Relaxed point defects in Y4PoTe5 (Cm)

Each is one defect in a periodic cell, named by the atoms that it adds and removes. Nearby atoms may have rearranged, and its site needn't be the most stable one. Unless it was free, the lattice is the bulk crystal's, which may come from another functional.

Y in place of one Te atom (Po5Te24Y21, charge +4, atomic moments summing to 0.4 μB), loosely relaxed in r2SCAN+rVV10:
50
Lattice="-10.1165 0 7.1492 -8.7737 -6.5083 -7.048 8.7737 -6.5083 7.048" pbc="T T T"
Po -7.662 -6.535 -5.489
Y -6.369 -4.386 -3.724
Y -6.319 -8.689 -3.617
Y -10.062 -6.434 -3.422
Te -8.788 -8.662 -1.758
Te -5.07 -6.434 -1.798
Te -12.563 -6.463 -1.693
Te -8.676 -4.297 -1.724
Y -7.592 -6.57 0.032
Y -15.097 -6.481 0.01
Y -3.81 -4.297 -0.018
Po -2.604 -6.549 1.673
Po -10.166 -6.429 1.677
Te -6.323 -4.283 1.728
Te 1.135 -4.291 1.68
Te -2.572 -2.105 1.722
Te -2.508 -10.765 1.817
Te -13.924 -8.658 1.804
Te -6.322 -8.628 1.805
Te 1.213 -8.612 1.774
Te -13.921 -4.306 1.812
Y 2.398 -6.354 3.43
Y -12.637 -6.521 3.524
Y -8.861 -4.262 3.55
Y -5.081 -10.797 3.584
Y -8.865 -8.659 3.563
Y -1.293 -4.301 3.592
Y -5.097 -2.062 3.594
Y -1.232 -8.678 3.658
Y -5.127 -6.502 3.673
Te 3.709 -4.311 5.247
Te -7.591 -10.811 5.347
Te -3.776 -8.641 5.348
Te 0.008 -6.452 5.338
Te -7.633 -6.42 5.338
Te -3.812 -4.273 5.313
Te -7.596 -2.147 5.323
Te -11.384 -8.648 5.354
Te -11.41 -4.281 5.361
Y -10.074 -6.545 7.052
Y -2.54 -6.418 7.061
Y 5.065 -6.245 7.082
Po -5.214 -6.503 8.741
Po 2.417 -6.471 8.663
Te -1.33 -8.641 8.813
Te -1.357 -4.285 8.837
Y -3.815 -8.623 10.497
Y -0.094 -6.445 10.625
Y -3.867 -4.32 10.611
Te -2.67 -6.533 12.392

Y in place of one Po atom (Po4Te25Y21, charge +1), relaxed in r2SCAN+rVV10:
50
Lattice="-10.1165 0 7.1492 -8.7737 -6.5083 -7.048 8.7737 -6.5083 7.048" pbc="T T T"
Y -6.309 -8.55 -3.523
Y -6.227 -4.288 -3.51
Y -10.106 -6.534 -3.427
Te -8.738 -4.366 -1.79
Te -8.765 -8.671 -1.713
Te -12.583 -6.504 -1.671
Te -5.022 -6.463 -1.734
Y -15.059 -6.471 0.1
Y -7.506 -6.487 0.06
Y 0.074 -2.062 0.102
Po -10.152 -6.506 1.719
Po -2.581 -6.49 1.677
Te -2.553 -2.18 1.74
Te -2.503 -10.876 1.8
Te -6.315 -8.668 1.833
Te 1.256 -8.673 1.792
Te -6.288 -4.326 1.81
Te 1.276 -4.329 1.773
Te -13.898 -8.641 1.85
Te -13.85 -4.321 1.862
Y -5.051 -10.829 3.583
Y -1.282 -8.671 3.569
Y -8.822 -8.649 3.624
Y -12.63 -6.493 3.637
Y -5.071 -6.497 3.623
Y 2.515 -6.509 3.592
Y -8.806 -4.327 3.559
Y -1.279 -4.349 3.609
Y -5.066 -2.182 3.618
Te 3.792 -8.681 5.319
Te 3.752 -4.261 5.274
Te -7.563 -10.837 5.417
Te -11.352 -8.658 5.404
Te -3.769 -8.669 5.366
Te -7.587 -6.461 5.406
Te 0.003 -6.491 5.357
Te -3.772 -4.308 5.374
Te -7.577 -2.144 5.421
Te -11.335 -4.272 5.456
Y -2.508 -6.502 7.107
Y 4.942 -6.42 7.054
Y -10.077 -6.561 7.162
Po -5.143 -6.466 8.794
Po 2.405 -6.532 8.774
Te -1.323 -8.656 8.894
Te -1.329 -4.319 8.891
Y -3.849 -8.634 10.642
Y -0.059 -6.45 10.642
Y -3.855 -4.248 10.628
Te -2.552 -6.42 12.527

Y in place of one Po atom (Po4Te25Y21, charge +3), loosely relaxed in r2SCAN+rVV10:
50
Lattice="-10.1165 0 7.1492 -8.7737 -6.5083 -7.048 8.7737 -6.5083 7.048" pbc="T T T"
Y -6.267 -8.594 -3.506
Y -6.242 -4.252 -3.429
Y -10.117 -6.473 -3.349
Te -8.75 -8.667 -1.743
Te -12.621 -6.528 -1.663
Te -5.012 -6.471 -1.725
Te -8.755 -4.328 -1.726
Y -7.512 -6.503 0.044
Y -15.088 -6.45 0.122
Y 0.065 -2.112 0.066
Po -10.17 -6.495 1.705
Po -2.575 -6.484 1.669
Te -2.503 -10.858 1.823
Te -6.323 -8.666 1.821
Te 1.276 -8.681 1.807
Te -13.905 -8.643 1.831
Te -6.29 -4.32 1.797
Te 1.255 -4.331 1.784
Te -2.493 -2.126 1.782
Te -13.916 -4.315 1.884
Y -8.803 -4.361 3.528
Y -5.065 -10.803 3.594
Y -8.829 -8.654 3.604
Y -1.27 -8.651 3.574
Y -12.654 -6.526 3.623
Y -5.063 -6.509 3.619
Y 2.516 -6.511 3.606
Y -1.282 -4.38 3.627
Y -5.069 -2.198 3.589
Te 3.829 -8.664 5.347
Te 3.781 -4.264 5.276
Te -7.581 -10.845 5.411
Te -11.356 -8.665 5.394
Te -3.764 -8.672 5.37
Te -7.592 -6.47 5.392
Te 0.014 -6.492 5.373
Te -11.309 -4.279 5.42
Te -3.785 -4.306 5.362
Te -7.573 -2.158 5.404
Y -2.513 -6.499 7.101
Y 4.968 -6.391 7.074
Y -10.067 -6.598 7.159
Po -5.157 -6.455 8.778
Po 2.416 -6.529 8.762
Te -1.325 -8.655 8.895
Te -1.327 -4.311 8.873
Y -3.846 -8.617 10.599
Y -0.049 -6.439 10.613
Y -3.845 -4.257 10.607
Te -2.554 -6.442 12.508

Y in place of one Po atom (Po4Te25Y21, charge +5), loosely relaxed in r2SCAN+rVV10:
50
Lattice="-10.1165 0 7.1492 -8.7737 -6.5083 -7.048 8.7737 -6.5083 7.048" pbc="T T T"
Y -6.172 -8.804 -3.251
Y -10.189 -6.366 -3.263
Y -6.169 -4.094 -3.27
Te -8.775 -8.588 -1.785
Te -12.602 -6.529 -1.663
Te -5.032 -6.461 -1.745
Te -8.733 -4.279 -1.698
Y -14.96 -6.395 -0.022
Y -7.512 -6.495 0.063
Po -10.19 -6.507 1.675
Po -2.573 -6.467 1.665
Te -2.461 -10.805 1.842
Te -14.083 -8.666 1.811
Te -6.326 -8.661 1.807
Te 1.298 -8.681 1.833
Te -6.289 -4.308 1.798
Te 1.25 -4.272 1.776
Te -2.432 -2.078 1.847
Te -13.987 -4.321 1.876
Y -12.705 -6.589 3.539
Y -8.819 -4.391 3.488
Y -5.069 -10.758 3.577
Y -8.838 -8.646 3.591
Y -1.26 -8.597 3.602
Y -5.068 -6.506 3.63
Y 2.534 -6.509 3.621
Y -1.287 -4.387 3.638
Y -5.079 -2.226 3.578
Te -11.406 -4.406 5.317
Te -7.589 -10.84 5.403
Te -11.38 -8.683 5.363
Te -3.768 -8.665 5.376
Te 3.905 -8.582 5.401
Te -7.61 -6.465 5.39
Te 0.046 -6.454 5.394
Te -3.789 -4.292 5.368
Te 3.868 -4.341 5.371
Te -7.619 -2.14 5.439
Y -10.24 -2.348 7.008
Y -2.508 -6.493 7.091
Y -10.073 -6.665 7.151
Y 5.058 -6.399 7.182
Po 2.449 -6.526 8.764
Po -5.171 -6.443 8.757
Te -1.321 -4.297 8.848
Te -1.312 -8.662 8.864
Y -3.84 -8.61 10.532
Y -0.036 -6.444 10.584
Y -3.811 -4.282 10.574
Te -2.536 -6.476 12.488

Y in place of one Po atom (Po4Te25Y21, charge +2, atomic moments summing to 0.5 μB), loosely relaxed in r2SCAN+rVV10:
50
Lattice="-10.1165 0 7.1492 -8.7737 -6.5083 -7.048 8.7737 -6.5083 7.048" pbc="T T T"
Y -6.284 -8.572 -3.517
Y -6.232 -4.27 -3.469
Y -10.121 -6.509 -3.388
Te -8.747 -4.35 -1.765
Te -8.754 -8.671 -1.728
Te -12.606 -6.513 -1.665
Te -5.015 -6.467 -1.732
Y -15.076 -6.466 0.107
Y -7.508 -6.49 0.053
Y 0.074 -2.083 0.085
Po -10.155 -6.501 1.713
Po -2.578 -6.489 1.676
Te -2.507 -10.87 1.809
Te -6.321 -8.666 1.827
Te 1.268 -8.677 1.796
Te -13.897 -8.643 1.839
Te -6.286 -4.325 1.799
Te 1.263 -4.33 1.78
Te -2.526 -2.158 1.756
Te -13.881 -4.317 1.867
Y -8.801 -4.339 3.547
Y -5.061 -10.814 3.59
Y -1.276 -8.666 3.568
Y -8.824 -8.649 3.616
Y -12.637 -6.505 3.629
Y -5.07 -6.502 3.621
Y 2.516 -6.51 3.596
Y -1.282 -4.364 3.618
Y -5.071 -2.191 3.606
Te 3.804 -8.671 5.332
Te 3.763 -4.262 5.274
Te -7.572 -10.838 5.417
Te -11.353 -8.661 5.4
Te -3.764 -8.67 5.367
Te -7.589 -6.464 5.402
Te 0.008 -6.494 5.36
Te -11.323 -4.274 5.439
Te -3.778 -4.308 5.37
Te -7.575 -2.155 5.41
Y -2.508 -6.5 7.105
Y 4.95 -6.409 7.065
Y -10.073 -6.577 7.158
Po -5.147 -6.46 8.789
Po 2.409 -6.53 8.771
Te -1.324 -8.652 8.895
Te -1.326 -4.315 8.886
Y -3.847 -8.628 10.624
Y -0.053 -6.445 10.635
Y -3.851 -4.25 10.62
Te -2.554 -6.427 12.52

Y in place of one Po atom (Po4Te25Y21, charge +4, atomic moments summing to 0.4 μB), loosely relaxed in r2SCAN+rVV10:
50
Lattice="-10.1165 0 7.1492 -8.7737 -6.5083 -7.048 8.7737 -6.5083 7.048" pbc="T T T"
Y -6.229 -8.678 -3.42
Y -10.16 -6.432 -3.299
Y -6.202 -4.179 -3.348
Te -8.76 -8.639 -1.76
Te -12.621 -6.527 -1.654
Te -5.016 -6.473 -1.73
Te -8.745 -4.311 -1.713
Y -7.508 -6.508 0.049
Y -15.04 -6.429 0.06
Po -10.179 -6.504 1.688
Po -2.575 -6.479 1.666
Te -2.483 -10.834 1.842
Te -13.966 -8.656 1.813
Te -6.321 -8.667 1.815
Te 1.285 -8.682 1.825
Te -6.29 -4.316 1.797
Te 1.256 -4.317 1.774
Te -2.467 -2.098 1.81
Te -13.946 -4.32 1.88
Y -8.816 -4.38 3.505
Y -5.069 -10.782 3.593
Y -8.832 -8.652 3.597
Y -1.266 -8.622 3.595
Y -12.671 -6.551 3.589
Y -5.065 -6.51 3.624
Y 2.524 -6.508 3.619
Y -1.286 -4.384 3.628
Y -5.07 -2.211 3.576
Te 3.812 -4.278 5.312
Te -7.591 -10.847 5.408
Te -11.365 -8.678 5.38
Te -3.772 -8.669 5.38
Te 3.861 -8.622 5.375
Te -7.601 -6.469 5.389
Te 0.028 -6.466 5.388
Te -11.348 -4.329 5.386
Te -3.787 -4.299 5.362
Te -7.589 -2.152 5.411
Y -2.514 -6.494 7.096
Y 5.01 -6.379 7.118
Y -10.126 -2.21 7.126
Y -10.07 -6.635 7.154
Po -5.166 -6.454 8.77
Po 2.433 -6.525 8.759
Te -1.323 -8.659 8.878
Te -1.325 -4.302 8.857
Y -3.843 -8.617 10.573
Y -0.043 -6.442 10.59
Y -3.83 -4.27 10.59
Te -2.544 -6.456 12.497
